Relaxed surfaces of Al2ZnSnSb4 (I-42m)

Miller indices refer to the conventional cell with roughly a = 6.2 Å, c = 12.5 Å. A slab's termination, or an adsorbate's site, needn't be the most stable one. Unless it was free, the lattice is the bulk crystal's, which may come from another functional.

A (110) slab (6 Al, 12 Sb, 3 Sn and 3 Zn atoms), relaxed in r2SCAN with the first 8 atoms held:
24
Lattice="7.6494 0 0 -2.5469 7.213 0 0 0 25.4382" pbc="T T F"
Sn 0 0 11.558
Sb 0.031 2.823 11.558
Zn 2.551 3.606 11.558
Sb 2.451 6.243 11.558
Sb 3.861 2.68 13.652
Al 3.825 0 13.766
Al -1.273 3.606 13.766
Sb -1.237 6.286 13.88
Sb -0.234 2.773 6.933
Sb 2.41 6.51 6.933
Zn 7.259 0.276 7.702
Sn 2.202 3.854 7.672
Sb -1.222 6.276 9.248
Al -1.214 3.594 9.296
Al 1.309 7.161 9.296
Sb 3.928 2.633 9.475
Sb -0.096 2.572 15.953
Sn 2.526 3.625 15.984
Sb 2.645 6.447 15.953
Zn -2.409 7.116 16.142
Al 3.409 0.209 17.649
Al 6.04 3.929 17.649
Sb 3.728 2.774 18.409
Sb -1.394 6.398 18.515

A (001) slab (8 Al, 16 Sb, 4 Sn and 4 Zn atoms), relaxed in r2SCAN:
32
Lattice="6.2475 0 0 0 12.495 0 0 0 26.7696" pbc="T T F"
Sn 5.785 11.101 7.289
Zn 3.172 3.011 8.271
Sb 1.466 4.885 8.38
Sb 4.071 8.698 8.603
Sb 4.984 1.255 8.736
Sb 1.896 10.664 9.053
Al 0.134 3.251 10.091
Al 2.988 6.361 10.08
Al 3.212 0.11 10.411
Al 6.09 9.447 10.406
Sb 4.757 4.878 11.595
Sb 1.491 1.672 11.771
Sb 1.405 7.697 11.796
Sb 4.777 11.14 11.964
Zn 0 0.248 13.385
Sn 3.124 3.333 13.385
Zn 0 6.144 13.385
Sn 3.124 9.361 13.385
Sb 1.471 11.14 14.806
Sb 4.756 1.672 14.998
Sb 4.843 7.697 14.974
Sb 1.49 4.878 15.175
Al 3.035 0.11 16.358
Al 0.158 9.447 16.364
Al 6.114 3.251 16.679
Al 3.26 6.361 16.69
Sb 4.352 10.664 17.717
Sb 1.263 1.255 18.034
Sb 2.176 8.698 18.167
Sb 4.782 4.885 18.39
Zn 3.076 3.011 18.498
Sn 0.463 11.101 19.481

A (102) slab (10 Al, 20 Sb, 5 Sn and 5 Zn atoms), relaxed in r2SCAN:
40
Lattice="6.2475 0 0 0 17.6668 0 0 0 23.289" pbc="T T F"
Sb 4.678 11.018 6.898
Sb 4.59 2.088 6.965
Sb 4.593 15.465 6.968
Sb 4.54 6.67 7.07
Zn 5.85 13.267 7.639
Sn 5.927 4.342 7.798
Al 5.899 8.859 7.794
Al 5.897 17.58 7.782
Sb 1.812 0.015 9.325
Sn 3.255 11.076 9.332
Sb 1.606 13.372 9.331
Al 3.331 15.449 9.304
Zn 3.344 2.186 9.377
Al 3.235 6.607 9.444
Sb 1.637 8.751 9.51
Sb 1.796 4.347 9.609
Sb 4.854 6.622 11.596
Zn 0.067 8.83 11.644
Al 0.122 13.268 11.557
Sb 4.718 15.386 11.636
Sn 0.17 17.663 11.644
Sb 4.718 2.273 11.653
Al 0.122 4.391 11.732
Sb 4.854 11.038 11.693
Sb 1.796 13.312 13.68
Sb 1.637 8.908 13.779
Al 3.235 11.052 13.845
Zn 3.344 15.473 13.912
Al 3.331 2.21 13.985
Sb 1.606 4.287 13.958
Sn 3.255 6.583 13.957
Sb 1.812 17.644 13.964
Al 5.897 0.079 15.507
Al 5.899 8.8 15.495
Sn 5.927 13.317 15.491
Zn 5.85 4.392 15.65
Sb 4.54 10.99 16.219
Sb 4.593 2.194 16.321
Sb 4.59 15.572 16.324
Sb 4.678 6.641 16.391

A (211) slab (8 Al, 16 Sb, 4 Sn and 4 Zn atoms), relaxed in r2SCAN with the first 12 atoms held:
32
Lattice="7.6494 0 0 -0.0044 11.6866 0 0 0 24.9606" pbc="T T F"
Al 6.372 5.843 10.548
Sb 3.857 6.744 10.793
Zn 5.098 1.669 11.23
Sb 2.578 2.394 11.526
Al 3.82 9.182 11.912
Sb 1.306 9.997 12.367
Sn 2.547 5.008 12.593
Sb 7.545 5.905 12.96
Al 1.273 0.834 13.275
Sb 6.408 1.735 13.52
Zn 7.645 8.347 13.956
Sb 5.125 9.072 14.253
Sb 2.283 4.179 7.298
Sb 1.119 0.02 7.847
Sn 4.458 2.657 7.954
Al 3.636 0.124 8.483
Sb 7.431 7.339 8.58
Zn 2.115 6.247 8.898
Al 1.303 2.422 9.107
Sb 6.493 3.33 9.695
Sn 0.155 9.853 9.78
Sb 5.167 10.832 10.331
Al 6.416 4.122 14.755
Sb 3.808 5.053 15.153
Sn 5.205 0.006 15.335
Al 3.25 7.675 15.511
Sb 2.592 0.96 15.632
Zn 1.983 3.462 16.197
Sb 0.941 8.266 16.547
Al 0.937 10.893 16.649
Sb 7.288 3.532 17.248
Sb 6.627 0.695 17.703

A (103) slab (12 Al, 24 Sb, 6 Sn and 6 Zn atoms), relaxed in r2SCAN with the first 18 atoms held:
48
Lattice="6.2475 0 0 0 22.5227 0 0 0 24.6734" pbc="T T F"
Sn 3.124 9.525 10.604
Sn 0 20.787 10.604
Sb 4.605 0.521 11.029
Sb 1.481 11.782 11.029
Al 0 2.595 11.471
Al 3.124 13.856 11.471
Sb 4.766 4.803 11.823
Sb 1.642 16.065 11.823
Zn 0 6.926 12.337
Zn 3.124 18.187 12.337
Sb 4.766 9.048 12.851
Sb 1.642 20.31 12.851
Al 0 11.257 13.203
Al 3.124 22.518 13.203
Sb 1.481 2.07 13.644
Sb 4.605 13.331 13.644
Sn 3.124 4.326 14.069
Sn 0 15.588 14.069
Sb 4.462 5.672 7.427
Sb 2.227 16.159 7.834
Sn 5.334 2.998 7.887
Sb 4.44 9.971 8.127
Sb 1.455 20.949 8.159
Al 5.753 7.692 8.542
Al 2.772 18.652 8.673
Zn 2.7 0.474 9.212
Zn 5.708 11.954 9.239
Sb 4.416 14.484 9.198
Sb 1.587 2.909 9.29
Al 3.111 5.131 9.681
Al 0.143 16.268 9.656
Sb 1.499 7.236 10.197
Sb 4.829 18.413 10.264
Sb 1.705 6.7 14.409
Sb 4.623 17.877 14.477
Al 3.266 8.846 15.017
Al 6.235 19.982 14.992
Zn 2.584 13.16 15.434
Sb 4.711 22.205 15.383
Zn 5.824 2.117 15.462
Sb 1.292 10.629 15.476
Al 5.896 6.461 16
Al 2.629 17.421 16.131
Sb 4.579 4.164 16.515
Sb 1.317 15.143 16.547
Sb 5.35 8.954 16.839
Sn 2.21 22.115 16.786
Sb 1.338 19.441 17.247

A (112) slab (6 Al, 12 Sb, 3 Sn and 3 Zn atoms), relaxed in r2SCAN with the first 8 atoms held:
24
Lattice="7.6494 0 0 0 8.8353 0 0 0 22.4625" pbc="T T F"
Sb 2.652 4.418 10.746
Sb 6.339 2.095 10.789
Sb 6.339 6.74 10.789
Sb 2.52 0 10.933
Zn 0 0 11.716
Al 3.825 2.209 11.716
Sn 0 4.418 11.716
Al 3.825 6.626 11.716
Sb 1.256 2.281 6.947
Sb 1.256 6.554 6.947
Sb 5.177 0 7.062
Sb 5.075 4.418 7.906
Zn 2.421 4.418 8.014
Sn 2.519 0 8.064
Al 6.494 2.127 8.052
Al 6.494 6.708 8.052
Sb 3.843 2.135 14.443
Sb 3.843 6.701 14.443
Sb 7.464 0 14.471
Sb 7.55 4.418 14.685
Al 1.264 2.157 14.799
Zn 4.928 4.418 14.835
Al 1.264 6.678 14.799
Sn 5.003 0 16.046

A (116) slab (12 Al, 24 Sb, 6 Sn and 6 Zn atoms), relaxed in r2SCAN with the first 16 atoms held:
48
Lattice="8.8353 0 0 0 14.6506 0 0 0 24.2539" pbc="T T F"
Zn 0 6.658 10.906
Sn 4.418 6.658 10.906
Al 2.209 13.983 10.906
Al 6.626 13.983 10.906
Sb 2.323 1.978 11.337
Sb 6.512 1.978 11.337
Sb 4.418 9.443 11.368
Sb 0 9.237 11.465
Sn 0 2.662 12.789
Zn 4.418 2.662 12.789
Al 2.209 9.987 12.789
Al 6.626 9.987 12.789
Sb 2.095 12.632 13.22
Sb 6.74 12.632 13.22
Sb 4.418 5.241 13.348
Sb 0 5.447 13.251
Sb 8.832 2.978 7.342
Sb 2.272 10.213 7.281
Sb 6.563 10.227 7.316
Sb 4.462 2.938 7.496
Sn 3.354 0.431 7.741
Zn 0.607 0.57 7.886
Al 5.729 7.846 7.897
Al 3.147 7.851 7.877
Al 6.709 3.246 8.938
Al 2.147 3.321 8.912
Sn 0.013 10.52 8.91
Zn 4.398 10.6 8.872
Sb 6.757 5.941 9.465
Sb 2.083 5.976 9.468
Sb 8.828 13.317 9.548
Sb 4.436 13.207 9.582
Al 6.691 5.789 14.739
Zn 8.805 13.02 14.743
Al 2.148 5.931 14.76
Sn 4.467 13.252 14.762
Sb 6.464 8.464 15.036
Sb 0.016 1.021 15.197
Sb 4.43 1.491 15.224
Sb 2.33 8.692 15.191
Al 2.063 2.466 16.031
Al 6.799 2.443 16.052
Sn 8.694 9.719 16.104
Zn 4.524 9.832 16.117
Sb 1.477 4.765 17.142
Sb 7.38 4.742 17.159
Sb 8.032 12.144 17.219
Sb 5.141 12.06 17.285

A (101) slab (18 Al, 36 Sb, 9 Sn and 9 Zn atoms), relaxed in r2SCAN with the first 36 atoms held:
72
Lattice="7.6494 0 0 0.0044 17.1085 0 0 0 31.6493" pbc="T T F"
Al 3.825 5.133 11.937
Al 6.376 10.836 11.937
Al 1.278 16.539 11.937
Sb 7.618 1.637 12.727
Sb 2.52 7.34 12.727
Sb 5.071 13.042 12.727
Zn 5.098 1.141 13.334
Zn 7.649 6.844 13.334
Zn 2.551 12.547 13.334
Sb 3.788 3.35 13.941
Sb 6.339 9.053 13.941
Sb 1.241 14.756 13.941
Al 1.273 2.852 14.731
Al 3.825 8.555 14.731
Al 6.376 14.258 14.731
Sb 0.1 5.177 15.377
Sb 2.652 10.879 15.377
Sb 5.203 16.582 15.377
Sn 5.098 4.563 16.128
Sn 7.649 10.266 16.128
Sn 2.551 15.969 16.128
Sb 1.237 1.246 16.879
Sb 3.788 6.949 16.879
Sb 6.339 12.652 16.879
Al 6.372 0.572 17.525
Al 1.273 6.275 17.525
Al 3.825 11.977 17.525
Sb 5.067 2.778 18.315
Sb 7.618 8.481 18.315
Sb 2.52 14.184 18.315
Zn 2.547 2.283 18.922
Zn 5.098 7.986 18.922
Zn 7.649 13.688 18.922
Sb 1.237 4.492 19.529
Sb 3.788 10.194 19.529
Sb 6.339 15.897 19.529
Sb 2.881 16.906 7.169
Sb 6.448 2.341 8.081
Sb 3.653 14.241 8.08
Zn 0.534 0.372 8.152
Sb 1.255 8.216 8.187
Zn 2.082 5.892 8.696
Al 4.095 1.365 8.993
Sb 5.246 9.97 9.63
Al 1.613 13.508 9.601
Al 6.741 7.797 9.678
Sb 2.771 3.743 9.827
Sb 7.598 15.506 9.817
Sn 7.648 3.293 10.432
Sn 2.685 9.118 10.511
Sn 4.966 14.833 10.561
Sb 6.369 5.727 11.274
Sb 1.278 11.475 11.273
Sb 3.787 0.132 11.355
Al 6.417 3.998 20.302
Al 3.809 15.459 20.287
Al 1.334 9.483 20.466
Sb 5.122 6.246 20.88
Sb 0.05 11.906 20.899
Sb 2.539 0.644 21.034
Sn 7.461 0.166 21.755
Sn 5.103 11.16 21.821
Sn 2.595 5.356 21.875
Al 3.736 2.773 22.127
Sb 3.693 13.655 22.329
Sb 6.353 2.657 22.64
Al 6.448 7.772 22.566
Al 1.057 13.557 22.667
Sb 1.4 7.945 22.77
Zn 5.544 14.727 23.647
Sb 5.736 9.732 24.091
Sb 0.198 15.604 24.114
